Relaxed structures: I4/mmm In(101) on P63/mmc SrCuAs(0001)

7 cells of In(101) on 4 of SrCuAs(0001), with [3-1-3] along [11-20]; the film is strained by −3.0% and −3.6% in the plane and +5.3% along its normal. The learned potential PET-MAD placed the film on the substrate, for up to three pairs of terminations. DFT then relaxed up to 6 Å on each side of the interface, with the rest of the substrate held and the rest of the film rigid, and the same atoms of each slab alone.

The interface (As24Cu24In35Sr24), relaxed in r2SCAN+rVV10:
107
Lattice="-8.484 0 0 4.242 -7.3473 0 0 0 51.84" pbc="T T F"
Sr -4.182 -7.31 6.733
Sr -6.303 -3.636 6.733
As 2.095 -6.137 8.411
Cu -0.058 -4.932 8.425
As -0.026 -2.463 8.411
Cu -2.179 -1.258 8.425
As -2.114 -6.118 8.549
As -4.235 -2.444 8.549
Cu -4.187 -4.866 8.563
Cu -6.308 -1.192 8.563
Sr 0.011 -7.341 10.594
Sr -2.11 -3.667 10.594
Sr 2.11 -3.68 10.629
Sr -0.01 -0.006 10.629
Cu -2.121 -6.123 12.724
Cu 2.121 -6.123 12.724
As -4.242 -4.898 12.724
As 0 -4.898 12.724
Cu -4.242 -2.449 12.724
Cu 0 -2.449 12.724
As -6.363 -1.225 12.724
As -2.121 -1.225 12.724
Sr -2.121 -3.674 14.852
Sr 2.121 -3.674 14.852
Sr -4.242 0 14.852
Sr 0 0 14.852
As -2.121 -6.123 16.98
As 2.121 -6.123 16.98
Cu -4.242 -4.898 16.98
Cu 0 -4.898 16.98
As -4.242 -2.449 16.98
As 0 -2.449 16.98
Cu -6.363 -1.225 16.98
Cu -2.121 -1.225 16.98
Sr -2.121 -3.674 19.108
Sr 2.121 -3.674 19.108
Sr -4.242 0 19.108
Sr 0 0 19.108
Cu -2.121 -6.123 21.236
Cu 2.121 -6.123 21.236
As -4.242 -4.898 21.236
As 0 -4.898 21.236
Cu -4.242 -2.449 21.236
Cu 0 -2.449 21.236
As -6.363 -1.225 21.236
As -2.121 -1.225 21.236
Sr -2.121 -3.674 23.364
Sr 2.121 -3.674 23.364
Sr -4.242 0 23.364
Sr 0 0 23.364
As -2.121 -6.123 25.492
As 2.121 -6.123 25.492
Cu -4.242 -4.898 25.492
Cu 0 -4.898 25.492
As -4.242 -2.449 25.492
As 0 -2.449 25.492
Cu -6.363 -1.225 25.492
Cu -2.121 -1.225 25.492
Sr 0.019 -7.344 27.611
Sr -2.097 -3.67 27.609
Sr 2.099 -3.689 27.645
Sr -0.019 -0.017 27.646
As -4.216 -4.897 29.661
As -0.001 -4.913 29.706
Cu -4.261 -2.462 29.737
As -6.343 -1.234 29.7
As -2.122 -1.24 29.689
Cu -2.14 -6.14 29.756
Cu 2.125 -6.122 29.835
Cu 0.01 -2.442 29.855
Sr 0.042 -7.328 31.748
Sr -2.079 -3.642 31.746
In -5.266 -5.475 32.196
In -7.361 -1.82 32.271
In -2.787 -6.483 33.836
In -4.875 -2.858 33.833
In -1.331 -0.733 33.8
In 0.776 -4.457 33.891
In -1.89 -3.648 35.187
In -4.249 -0.098 35.206
In -5.323 -5.269 35.893
In -7.03 -2.114 36.282
In -2.583 -6.317 36.849
In -1.37 -0.88 36.846
In 0.27 -5.021 37.015
In -4.084 -2.599 36.998
In -1.076 -6.46 39.529
In 1.954 -5.41 39.529
In -3.5 -4.361 39.529
In -0.47 -3.311 39.529
In -5.924 -2.261 39.529
In -2.894 -1.212 39.529
In -8.348 -0.162 39.529
In 0.716 -6.808 42.335
In -4.738 -5.758 42.335
In -1.708 -4.708 42.335
In 1.322 -3.659 42.335
In -4.132 -2.609 42.335
In -1.102 -1.559 42.335
In -6.556 -0.51 42.335
In 2.522 -7.149 45.13
In -2.932 -6.099 45.13
In 0.098 -5.05 45.13
In -5.356 -4 45.13
In -2.326 -2.95 45.13
In 0.704 -1.901 45.13
In -4.75 -0.851 45.13

The strained slab of I4/mmm In(101) alone (In35), relaxed in r2SCAN+rVV10:
35
Lattice="-8.484 0 0 4.242 -7.3473 0 0 0 25.6" pbc="T T F"
In 1.036 -7.051 7.43
In -4.419 -6.001 7.425
In -1.389 -4.953 7.432
In 1.641 -3.901 7.432
In -3.812 -2.852 7.432
In -0.782 -1.803 7.434
In -6.236 -0.753 7.438
In -2.742 -6.393 10.143
In 0.289 -5.345 10.143
In -5.164 -4.295 10.142
In -2.134 -3.245 10.143
In 0.896 -2.196 10.145
In -4.556 -1.146 10.144
In -1.528 -0.095 10.141
In -1.034 -6.585 12.803
In 1.996 -5.536 12.803
In -3.458 -4.486 12.803
In -0.428 -3.436 12.803
In -5.882 -2.387 12.803
In -2.852 -1.337 12.803
In -8.306 -0.287 12.803
In 0.758 -6.933 15.609
In -4.696 -5.883 15.609
In -1.666 -4.834 15.609
In 1.364 -3.784 15.609
In -4.09 -2.734 15.609
In -1.06 -1.685 15.609
In -6.514 -0.635 15.609
In 2.564 -7.274 18.404
In -2.89 -6.225 18.404
In 0.14 -5.175 18.404
In -5.314 -4.125 18.404
In -2.284 -3.076 18.404
In 0.746 -2.026 18.404
In -4.708 -0.977 18.404
